Relaxed structures from a DFT study of MoF6 adsorbed on bare θ-TaN(0001), ending in Ta

They can include metastable forms and reference structures, such as a clean host or a free molecule. Learned potentials proposed many of the starting structures, and made any amorphous part.

A slab (F6MoN36Ta48), relaxed in r2SCAN+rVV10 with the first 36 atoms held:
91
Lattice="10.1499 0 0 -5.0749 8.79 0 0 0 30" pbc="T T F"
Ta 0 0 5
Ta 5.075 0 5
Ta 2.537 1.465 5
Ta 7.612 1.465 5
Ta 0 2.93 5
Ta 5.075 2.93 5
Ta -2.537 4.395 5
Ta 2.537 4.395 5
Ta 0 5.86 5
Ta 5.075 5.86 5
Ta -2.537 7.325 5
Ta 2.537 7.325 5
N 3.383 0 6.44
N 8.458 0 6.44
N 0.846 1.465 6.44
N 5.921 1.465 6.44
N -1.692 2.93 6.44
N 3.383 2.93 6.44
N 0.846 4.395 6.44
N 5.921 4.395 6.44
N -1.692 5.86 6.44
N 3.383 5.86 6.44
N -4.229 7.325 6.44
N 0.846 7.325 6.44
Ta 0 0 7.88
Ta 5.075 0 7.88
Ta 2.537 1.465 7.88
Ta 7.612 1.465 7.88
Ta 0 2.93 7.88
Ta 5.075 2.93 7.88
Ta -2.537 4.395 7.88
Ta 2.537 4.395 7.88
Ta 0 5.86 7.88
Ta 5.075 5.86 7.88
Ta -2.537 7.325 7.88
Ta 2.537 7.325 7.88
N 0.845 1.463 9.318
N 5.917 1.458 9.323
N 3.382 2.929 9.316
N 8.455 2.929 9.319
N 0.842 4.4 9.322
N 5.923 4.395 9.319
N -1.688 5.862 9.33
N 3.382 5.863 9.32
N -4.223 7.324 9.322
N 0.841 7.323 9.333
N -1.689 8.784 9.328
N 3.38 8.786 9.32
Ta 2.537 1.463 10.76
Ta 7.607 1.456 10.761
Ta -0.006 2.931 10.755
Ta 5.073 2.928 10.756
Ta -2.533 4.395 10.767
Ta 2.535 4.402 10.756
Ta -0.001 5.864 10.794
Ta 5.081 5.862 10.76
Ta -2.529 7.323 10.787
Ta 2.532 7.323 10.776
Ta -5.073 8.786 10.76
Ta -0.003 8.782 10.791
N 3.384 0.006 12.202
N 0.84 1.468 12.159
N 5.909 1.465 12.182
N 3.375 2.938 12.159
N 8.449 2.915 12.168
N 0.84 4.384 12.178
N 5.928 4.386 12.165
N -1.692 5.853 12.212
N 3.397 5.865 12.168
N -4.221 7.327 12.184
N 0.837 7.321 12.248
N 3.387 8.776 12.179
Ta 2.517 1.504 13.62
Ta 7.617 1.481 13.62
Ta 0.004 2.898 13.612
Ta 5.082 2.963 13.614
Ta 2.552 4.351 13.604
Ta 7.594 4.361 13.638
Ta 5.061 5.863 13.622
Ta 5.048 8.787 13.623
Ta 0.009 5.766 13.736
Ta 2.596 7.305 13.658
Ta 5.032 0.133 13.753
Ta -2.594 7.353 13.769
F 1.27 6.839 15.242
F 5.004 0.201 15.829
F -0.71 5.371 15.758
F -2.491 7.308 15.764
Mo -0.517 7.189 16.52
F 0.934 7.119 17.693
F -1.578 7.563 17.98

A slab (F6MoN36Ta48), relaxed in r2SCAN+rVV10 with the first 36 atoms held:
91
Lattice="10.1499 0 0 -5.0749 8.79 0 0 0 30" pbc="T T F"
Ta 0 0 5
Ta 5.075 0 5
Ta 2.537 1.465 5
Ta 7.612 1.465 5
Ta 0 2.93 5
Ta 5.075 2.93 5
Ta -2.537 4.395 5
Ta 2.537 4.395 5
Ta 0 5.86 5
Ta 5.075 5.86 5
Ta -2.537 7.325 5
Ta 2.537 7.325 5
N 3.383 0 6.44
N 8.458 0 6.44
N 0.846 1.465 6.44
N 5.921 1.465 6.44
N -1.692 2.93 6.44
N 3.383 2.93 6.44
N 0.846 4.395 6.44
N 5.921 4.395 6.44
N -1.692 5.86 6.44
N 3.383 5.86 6.44
N -4.229 7.325 6.44
N 0.846 7.325 6.44
Ta 0 0 7.88
Ta 5.075 0 7.88
Ta 2.537 1.465 7.88
Ta 7.612 1.465 7.88
Ta 0 2.93 7.88
Ta 5.075 2.93 7.88
Ta -2.537 4.395 7.88
Ta 2.537 4.395 7.88
Ta 0 5.86 7.88
Ta 5.075 5.86 7.88
Ta -2.537 7.325 7.88
Ta 2.537 7.325 7.88
N 0.845 1.468 9.315
N 5.919 1.468 9.321
N 3.391 2.933 9.324
N 8.457 2.93 9.32
N 0.844 4.399 9.324
N 5.918 4.396 9.331
N -1.691 5.858 9.327
N 3.387 5.859 9.324
N 0.842 7.317 9.325
N 5.918 7.32 9.321
N -1.693 8.788 9.315
N 3.38 8.787 9.317
Ta -0.001 0 10.753
Ta 2.543 1.47 10.751
Ta 7.61 1.462 10.759
Ta 0.001 2.935 10.76
Ta 5.079 2.934 10.79
Ta 2.543 4.398 10.769
Ta 7.607 4.394 10.769
Ta -0.006 5.858 10.79
Ta 5.075 5.858 10.789
Ta -2.54 7.323 10.76
Ta 2.535 7.317 10.764
Ta -0.002 8.783 10.757
N 3.382 0.011 12.148
N 5.924 1.444 12.176
N 0.857 1.479 12.158
N 3.385 2.93 12.178
N 8.476 2.894 12.175
N 0.849 4.401 12.2
N 5.906 4.414 12.221
N -1.702 5.876 12.222
N 3.391 5.863 12.199
N -4.232 7.329 12.178
N 0.837 7.309 12.198
N 3.375 8.779 12.161
Ta 5.093 0.015 13.602
Ta 7.606 1.375 13.621
Ta 2.52 1.509 13.604
Ta 0.052 2.904 13.618
Ta -2.525 4.398 13.601
Ta 2.499 4.413 13.623
Ta 2.531 7.32 13.628
Ta 5.067 8.784 13.592
Ta -2.553 7.439 13.654
Ta 5.039 2.869 13.836
Ta -0.002 5.861 13.804
Ta 5.077 5.893 13.794
F 8.501 2.786 14.924
F 5.084 3.011 15.707
F -2.609 7.568 15.716
Mo -2.703 5.578 15.802
F -0.589 5.787 15.827
F 5.422 5.854 15.873
F 7.563 4.046 16.84

A slab (F6MoN36Ta48, net moment 6.5 μB), relaxed in r2SCAN+rVV10 with the first 36 atoms held:
91
Lattice="10.1499 0 0 -5.0749 8.79 0 0 0 30" pbc="T T F"
Ta 0 0 5
Ta 5.075 0 5
Ta 2.537 1.465 5
Ta 7.612 1.465 5
Ta 0 2.93 5
Ta 5.075 2.93 5
Ta -2.537 4.395 5
Ta 2.537 4.395 5
Ta 0 5.86 5
Ta 5.075 5.86 5
Ta -2.537 7.325 5
Ta 2.537 7.325 5
N 3.383 0 6.44
N 8.458 0 6.44
N 0.846 1.465 6.44
N 5.921 1.465 6.44
N -1.692 2.93 6.44
N 3.383 2.93 6.44
N 0.846 4.395 6.44
N 5.921 4.395 6.44
N -1.692 5.86 6.44
N 3.383 5.86 6.44
N -4.229 7.325 6.44
N 0.846 7.325 6.44
Ta 0 0 7.88
Ta 5.075 0 7.88
Ta 2.537 1.465 7.88
Ta 7.612 1.465 7.88
Ta 0 2.93 7.88
Ta 5.075 2.93 7.88
Ta -2.537 4.395 7.88
Ta 2.537 4.395 7.88
Ta 0 5.86 7.88
Ta 5.075 5.86 7.88
Ta -2.537 7.325 7.88
Ta 2.537 7.325 7.88
N 3.383 -0.001 9.321
N 8.455 0.003 9.323
N 0.843 1.468 9.323
N 5.925 1.464 9.323
N -1.692 2.929 9.332
N 3.384 2.929 9.318
N 0.843 4.391 9.323
N 5.925 4.394 9.323
N -1.694 5.855 9.323
N 3.383 5.859 9.321
N -4.23 7.325 9.318
N 0.845 7.324 9.319
Ta -0.004 0.007 10.764
Ta 5.078 -0.001 10.762
Ta 2.536 1.468 10.762
Ta 7.614 1.468 10.787
Ta -0.005 2.929 10.786
Ta 5.084 2.93 10.764
Ta -2.535 4.39 10.787
Ta 2.536 4.391 10.762
Ta -0.004 5.852 10.763
Ta 5.079 5.86 10.762
Ta -2.539 7.322 10.762
Ta 2.535 7.328 10.762
N 0.849 1.468 12.179
N 5.922 1.459 12.18
N 3.397 2.929 12.167
N 8.458 2.929 12.247
N 0.849 4.39 12.179
N 5.923 4.399 12.18
N -1.697 5.86 12.18
N 3.383 5.858 12.165
N 0.839 7.313 12.168
N 5.913 7.336 12.167
N -1.693 8.789 12.165
N 3.378 8.788 12.18
Ta 2.573 1.454 13.633
Ta 5.034 2.929 13.623
Ta 2.573 4.404 13.632
Ta 0.019 5.892 13.622
Ta 5.049 5.885 13.633
Ta 2.532 7.287 13.633
Ta -2.547 7.36 13.632
Ta -5.055 8.754 13.623
Ta -0.03 8.766 13.633
Ta 7.583 1.414 13.75
Ta 0.056 2.928 13.749
Ta 7.583 4.442 13.751
F 7.409 1.114 15.692
F 0.416 2.934 15.69
F -2.732 4.753 15.692
Mo -1.685 2.93 16.315
F -0.89 1.555 17.269
F 6.882 2.934 17.277
F -0.892 4.299 17.278

A slab (N36Ta48, net moment 7.7 μB), relaxed in r2SCAN+rVV10 with the first 36 atoms held:
84
Lattice="10.1499 0 0 -5.0749 8.79 0 0 0 26" pbc="T T F"
Ta 0 0 5
Ta 5.075 0 5
Ta 2.537 1.465 5
Ta 7.612 1.465 5
Ta 0 2.93 5
Ta 5.075 2.93 5
Ta -2.537 4.395 5
Ta 2.537 4.395 5
Ta 0 5.86 5
Ta 5.075 5.86 5
Ta -2.537 7.325 5
Ta 2.537 7.325 5
N 3.383 0 6.44
N 8.458 0 6.44
N 0.846 1.465 6.44
N 5.921 1.465 6.44
N -1.692 2.93 6.44
N 3.383 2.93 6.44
N 0.846 4.395 6.44
N 5.921 4.395 6.44
N -1.692 5.86 6.44
N 3.383 5.86 6.44
N -4.229 7.325 6.44
N 0.846 7.325 6.44
Ta 0 0 7.88
Ta 5.075 0 7.88
Ta 2.537 1.465 7.88
Ta 7.612 1.465 7.88
Ta 0 2.93 7.88
Ta 5.075 2.93 7.88
Ta -2.537 4.395 7.88
Ta 2.537 4.395 7.88
Ta 0 5.86 7.88
Ta 5.075 5.86 7.88
Ta -2.537 7.325 7.88
Ta 2.537 7.325 7.88
N 3.383 -0.001 9.323
N 8.457 -0.001 9.322
N 0.846 1.465 9.323
N 5.92 1.464 9.323
N -1.692 2.929 9.322
N 3.384 2.929 9.323
N 0.846 4.394 9.323
N 5.921 4.395 9.323
N -1.692 5.859 9.323
N 3.383 5.859 9.323
N -4.23 7.325 9.323
N 0.845 7.323 9.323
Ta 0 0 10.769
Ta 5.075 0 10.769
Ta 2.538 1.465 10.769
Ta 7.612 1.465 10.769
Ta 0 2.93 10.769
Ta 5.075 2.93 10.769
Ta -2.537 4.395 10.769
Ta 2.538 4.395 10.769
Ta 0 5.86 10.769
Ta 5.075 5.86 10.769
Ta -2.537 7.325 10.769
Ta 2.538 7.325 10.769
N 0.846 1.464 12.178
N 5.92 1.464 12.179
N 3.382 2.929 12.179
N 8.458 2.929 12.179
N 0.846 4.394 12.179
N 5.92 4.394 12.179
N -1.692 5.859 12.179
N 3.383 5.859 12.179
N 0.846 7.325 12.179
N 5.921 7.323 12.179
N -1.692 8.789 12.179
N 3.383 8.788 12.179
Ta 5.074 0 13.646
Ta 2.536 1.463 13.646
Ta 7.612 1.464 13.646
Ta 0 2.928 13.645
Ta 5.072 2.929 13.646
Ta 2.536 4.394 13.646
Ta 7.612 4.393 13.646
Ta 0 5.86 13.646
Ta 5.074 5.858 13.646
Ta -2.537 7.323 13.646
Ta 2.538 7.324 13.646
Ta 5.075 8.787 13.646

A slab (F6MoN36Ta48, net moment 0.6 μB), relaxed in rev-vdW-DF2 with the first 36 atoms held:
91
Lattice="10.1844 0 0 -5.0922 8.8199 0 0 0 30.102" pbc="T T F"
Ta 0 0 5.017
Ta 5.092 0 5.017
Ta 2.546 1.47 5.017
Ta 7.638 1.47 5.017
Ta 0 2.94 5.017
Ta 5.092 2.94 5.017
Ta -2.546 4.41 5.017
Ta 2.546 4.41 5.017
Ta 0 5.88 5.017
Ta 5.092 5.88 5.017
Ta -2.546 7.35 5.017
Ta 2.546 7.35 5.017
N 3.394 0 6.462
N 8.487 0 6.462
N 0.849 1.47 6.462
N 5.941 1.47 6.462
N -1.698 2.94 6.462
N 3.395 2.94 6.462
N 0.849 4.41 6.462
N 5.941 4.41 6.462
N -1.698 5.88 6.462
N 3.394 5.88 6.462
N -4.243 7.35 6.462
N 0.849 7.35 6.462
Ta 0 0 7.907
Ta 5.092 0 7.907
Ta 2.546 1.47 7.907
Ta 7.638 1.47 7.907
Ta 0 2.94 7.907
Ta 5.092 2.94 7.907
Ta -2.546 4.41 7.907
Ta 2.546 4.41 7.907
Ta 0 5.88 7.907
Ta 5.092 5.88 7.907
Ta -2.546 7.35 7.907
Ta 2.546 7.35 7.907
N 3.394 0 9.353
N 8.485 0.003 9.355
N 0.846 1.473 9.355
N 5.945 1.47 9.355
N -1.698 2.94 9.363
N 3.395 2.94 9.351
N 0.846 4.406 9.355
N 5.945 4.409 9.355
N -1.7 5.876 9.355
N 3.394 5.88 9.353
N -4.244 7.35 9.351
N 0.848 7.349 9.351
Ta -0.004 0.006 10.8
Ta 5.096 0 10.799
Ta 2.544 1.473 10.8
Ta 7.641 1.474 10.821
Ta -0.005 2.94 10.821
Ta 5.099 2.94 10.8
Ta -2.544 4.406 10.821
Ta 2.544 4.407 10.799
Ta -0.004 5.874 10.8
Ta 5.096 5.879 10.8
Ta -2.548 7.346 10.799
Ta 2.544 7.353 10.799
N 8.483 0 12.22
N 0.849 1.473 12.221
N 5.943 1.467 12.22
N 3.404 2.938 12.208
N 0.849 4.405 12.221
N 5.943 4.412 12.221
N -1.702 5.877 12.221
N 3.394 5.878 12.206
N 0.844 7.341 12.209
N 5.935 7.357 12.208
N -1.699 8.819 12.206
N -1.698 2.94 12.29
Ta 2.575 1.456 13.677
Ta 5.05 2.938 13.666
Ta 2.575 4.422 13.676
Ta 0.019 5.912 13.664
Ta 5.065 5.898 13.677
Ta 2.546 7.317 13.676
Ta -2.551 7.381 13.676
Ta -0.028 8.804 13.676
Ta 5.112 8.782 13.666
Ta 7.612 1.424 13.784
Ta 0.05 2.94 13.786
Ta -2.571 4.453 13.786
F 7.429 1.108 15.744
F 0.414 2.937 15.746
F 7.43 4.766 15.746
Mo 8.485 2.934 16.333
F 9.276 1.567 17.315
F 6.907 2.936 17.317
F -0.913 4.295 17.327

A slab (F6MoN36Ta48, net moment 1.4 μB), relaxed in vdW-DF2 with the first 36 atoms held:
91
Lattice="10.427 0 0 -5.2135 9.03 0 0 0 30.819" pbc="T T F"
Ta 0 0 5.137
Ta 5.214 0 5.137
Ta 2.606 1.505 5.137
Ta 7.82 1.505 5.137
Ta 0 3.01 5.137
Ta 5.214 3.01 5.137
Ta -2.606 4.515 5.137
Ta 2.606 4.515 5.137
Ta 0 6.02 5.137
Ta 5.213 6.02 5.137
Ta -2.606 7.525 5.137
Ta 2.606 7.525 5.137
N 3.475 0 6.616
N 8.689 0 6.616
N 0.869 1.505 6.616
N 6.083 1.505 6.616
N -1.738 3.01 6.616
N 3.475 3.01 6.616
N 0.869 4.515 6.616
N 6.083 4.515 6.616
N -1.738 6.02 6.616
N 3.475 6.02 6.616
N -4.345 7.525 6.616
N 0.869 7.525 6.616
Ta 0 0 8.095
Ta 5.214 0 8.095
Ta 2.606 1.505 8.095
Ta 7.82 1.505 8.095
Ta 0 3.01 8.095
Ta 5.214 3.01 8.095
Ta -2.606 4.515 8.095
Ta 2.606 4.515 8.095
Ta 0 6.02 8.095
Ta 5.213 6.02 8.095
Ta -2.606 7.525 8.095
Ta 2.606 7.525 8.095
N 3.475 -0.001 9.574
N 8.687 0.003 9.577
N 0.866 1.508 9.577
N 6.087 1.505 9.577
N -1.738 3.009 9.587
N 3.476 3.009 9.572
N 0.866 4.51 9.577
N 6.087 4.514 9.577
N -1.74 6.015 9.577
N 3.475 6.019 9.574
N -4.345 7.525 9.572
N 0.868 7.524 9.572
Ta -0.006 0.01 11.058
Ta 5.217 -0.001 11.055
Ta 2.605 1.508 11.056
Ta 7.823 1.51 11.085
Ta -0.006 3.009 11.085
Ta 5.225 3.01 11.058
Ta -2.604 4.509 11.085
Ta 2.605 4.511 11.055
Ta -0.006 6.01 11.058
Ta 5.217 6.02 11.056
Ta -2.609 7.521 11.055
Ta 2.604 7.528 11.055
N 8.679 0.001 12.505
N 0.87 1.513 12.506
N 6.088 1.497 12.505
N 3.492 3.008 12.486
N 0.87 4.505 12.506
N 6.088 4.52 12.506
N -1.747 6.016 12.506
N 3.475 6.018 12.486
N 0.86 7.51 12.486
N 6.073 7.538 12.486
N -1.739 9.028 12.486
N 8.688 3.009 12.581
Ta 2.644 1.486 14.005
Ta 5.153 3.008 13.994
Ta 2.643 4.527 14.003
Ta 5.179 6.043 14.005
Ta 0.028 6.068 13.991
Ta 2.604 7.484 14.002
Ta -2.615 7.563 14.003
Ta -0.034 9.007 14.002
Ta 5.241 8.976 13.994
Ta 7.787 1.447 14.142
Ta 0.065 3.009 14.143
Ta 7.787 4.571 14.144
F 7.627 1.174 16.133
F 0.378 3.012 16.135
F -2.792 4.841 16.136
Mo 8.688 3.004 16.888
F 9.508 1.581 17.84
F 7.048 3.004 17.844
F -0.921 4.42 17.853

A slab (F6MoN36Ta48), relaxed in rev-vdW-DF2 with the first 36 atoms held:
91
Lattice="10.1844 0 0 -5.0922 8.8199 0 0 0 30.102" pbc="T T F"
Ta 0 0 5.017
Ta 5.092 0 5.017
Ta 2.546 1.47 5.017
Ta 7.638 1.47 5.017
Ta 0 2.94 5.017
Ta 5.092 2.94 5.017
Ta -2.546 4.41 5.017
Ta 2.546 4.41 5.017
Ta 0 5.88 5.017
Ta 5.092 5.88 5.017
Ta -2.546 7.35 5.017
Ta 2.546 7.35 5.017
N 3.394 0 6.462
N 8.487 0 6.462
N 0.849 1.47 6.462
N 5.941 1.47 6.462
N -1.698 2.94 6.462
N 3.395 2.94 6.462
N 0.849 4.41 6.462
N 5.941 4.41 6.462
N -1.698 5.88 6.462
N 3.394 5.88 6.462
N -4.243 7.35 6.462
N 0.849 7.35 6.462
Ta 0 0 7.907
Ta 5.092 0 7.907
Ta 2.546 1.47 7.907
Ta 7.638 1.47 7.907
Ta 0 2.94 7.907
Ta 5.092 2.94 7.907
Ta -2.546 4.41 7.907
Ta 2.546 4.41 7.907
Ta 0 5.88 7.907
Ta 5.092 5.88 7.907
Ta -2.546 7.35 7.907
Ta 2.546 7.35 7.907
N 3.394 0 9.35
N 0.846 1.472 9.357
N 5.942 1.47 9.35
N -1.693 2.939 9.361
N 3.393 2.945 9.356
N 0.847 4.41 9.367
N 5.945 4.411 9.353
N -1.694 5.877 9.358
N 3.391 5.877 9.357
N 0.846 7.344 9.359
N -4.242 7.35 9.354
N 3.393 8.817 9.351
Ta 10.182 0.001 10.798
Ta 2.545 1.479 10.796
Ta 7.64 1.466 10.798
Ta 0.001 2.94 10.819
Ta 5.096 2.945 10.795
Ta -2.541 4.408 10.809
Ta 2.541 4.412 10.82
Ta -0.004 5.878 10.826
Ta 5.091 5.88 10.797
Ta -2.543 7.348 10.799
Ta 2.54 7.344 10.803
Ta 0 8.818 10.791
N 3.392 0.014 12.203
N 0.856 1.463 12.225
N 5.936 1.471 12.201
N 3.4 2.948 12.22
N 5.951 4.42 12.222
N -1.718 5.869 12.234
N 3.394 5.876 12.235
N 5.939 7.348 12.206
N 0.849 7.362 12.237
N 3.387 8.807 12.219
N -1.682 2.93 12.258
N 0.854 4.394 12.298
Ta 5.064 0.068 13.655
Ta 2.564 1.415 13.661
Ta 7.617 1.45 13.658
Ta 5.09 2.933 13.656
Ta -2.564 4.458 13.694
Ta 5.1 5.876 13.672
Ta -2.577 7.354 13.676
Ta 2.583 7.373 13.675
Ta 5.084 8.759 13.67
Ta 0.041 2.889 13.759
Ta 2.599 4.383 13.789
Ta 0.015 5.856 13.766
F 0.874 7.56 15.013
F 8.163 2.892 15.077
F 0.364 2.651 15.816
F 2.552 4.121 15.837
Mo 0.574 4.657 16.053
F -1.087 4.672 16.91
F 1.3 6.121 16.951

A slab (F6MoN36Ta48), relaxed in vdW-DF2 with the first 36 atoms held:
91
Lattice="10.427 0 0 -5.2135 9.03 0 0 0 30.819" pbc="T T F"
Ta 0 0 5.137
Ta 5.214 0 5.137
Ta 2.606 1.505 5.137
Ta 7.82 1.505 5.137
Ta 0 3.01 5.137
Ta 5.214 3.01 5.137
Ta -2.606 4.515 5.137
Ta 2.606 4.515 5.137
Ta 0 6.02 5.137
Ta 5.213 6.02 5.137
Ta -2.606 7.525 5.137
Ta 2.606 7.525 5.137
N 3.475 0 6.616
N 8.689 0 6.616
N 0.869 1.505 6.616
N 6.083 1.505 6.616
N -1.738 3.01 6.616
N 3.475 3.01 6.616
N 0.869 4.515 6.616
N 6.083 4.515 6.616
N -1.738 6.02 6.616
N 3.475 6.02 6.616
N -4.345 7.525 6.616
N 0.869 7.525 6.616
Ta 0 0 8.095
Ta 5.214 0 8.095
Ta 2.606 1.505 8.095
Ta 7.82 1.505 8.095
Ta 0 3.01 8.095
Ta 5.214 3.01 8.095
Ta -2.606 4.515 8.095
Ta 2.606 4.515 8.095
Ta 0 6.02 8.095
Ta 5.213 6.02 8.095
Ta -2.606 7.525 8.095
Ta 2.606 7.525 8.095
N 3.476 -0.001 9.571
N 0.866 1.507 9.578
N 6.084 1.504 9.572
N -1.734 3.009 9.585
N 3.474 3.016 9.578
N 0.867 4.515 9.591
N 6.086 4.516 9.576
N -1.735 6.016 9.581
N 3.47 6.017 9.58
N -4.343 7.525 9.575
N 0.866 7.518 9.582
N 3.473 9.028 9.574
Ta 0 9.025 11.048
Ta -0.002 0.001 11.053
Ta 2.606 1.516 11.05
Ta 7.822 1.5 11.058
Ta 0 3.01 11.079
Ta 5.218 3.016 11.051
Ta -2.601 4.51 11.07
Ta 2.602 4.519 11.081
Ta -0.005 6.017 11.088
Ta 5.213 6.022 11.054
Ta -2.603 7.524 11.055
Ta 2.598 7.517 11.062
N 3.476 0.018 12.483
N 0.878 1.502 12.502
N 6.074 1.5 12.484
N 3.485 3.024 12.502
N 6.093 4.529 12.503
N -1.764 6.004 12.52
N 3.475 6.017 12.524
N -4.345 7.527 12.487
N 0.867 7.532 12.526
N 3.468 9.015 12.505
N -1.723 2.993 12.552
N 0.87 4.495 12.593
Ta 5.185 0.074 13.986
Ta 2.634 1.438 13.98
Ta 7.793 1.485 13.998
Ta 5.197 3.003 13.981
Ta 7.78 4.573 14.036
Ta 5.221 6.017 13.999
Ta -2.64 7.524 14.003
Ta 2.658 7.558 14.007
Ta 5.206 8.966 13.997
Ta 0.076 2.936 14.102
Ta 2.672 4.481 14.146
Ta 0.012 5.977 14.11
F 0.914 7.758 15.367
F 8.179 2.974 15.478
F 0.248 2.757 16.197
F 2.561 4.247 16.224
Mo 0.523 4.798 16.457
F -1.187 4.869 17.293
F 1.271 6.283 17.371
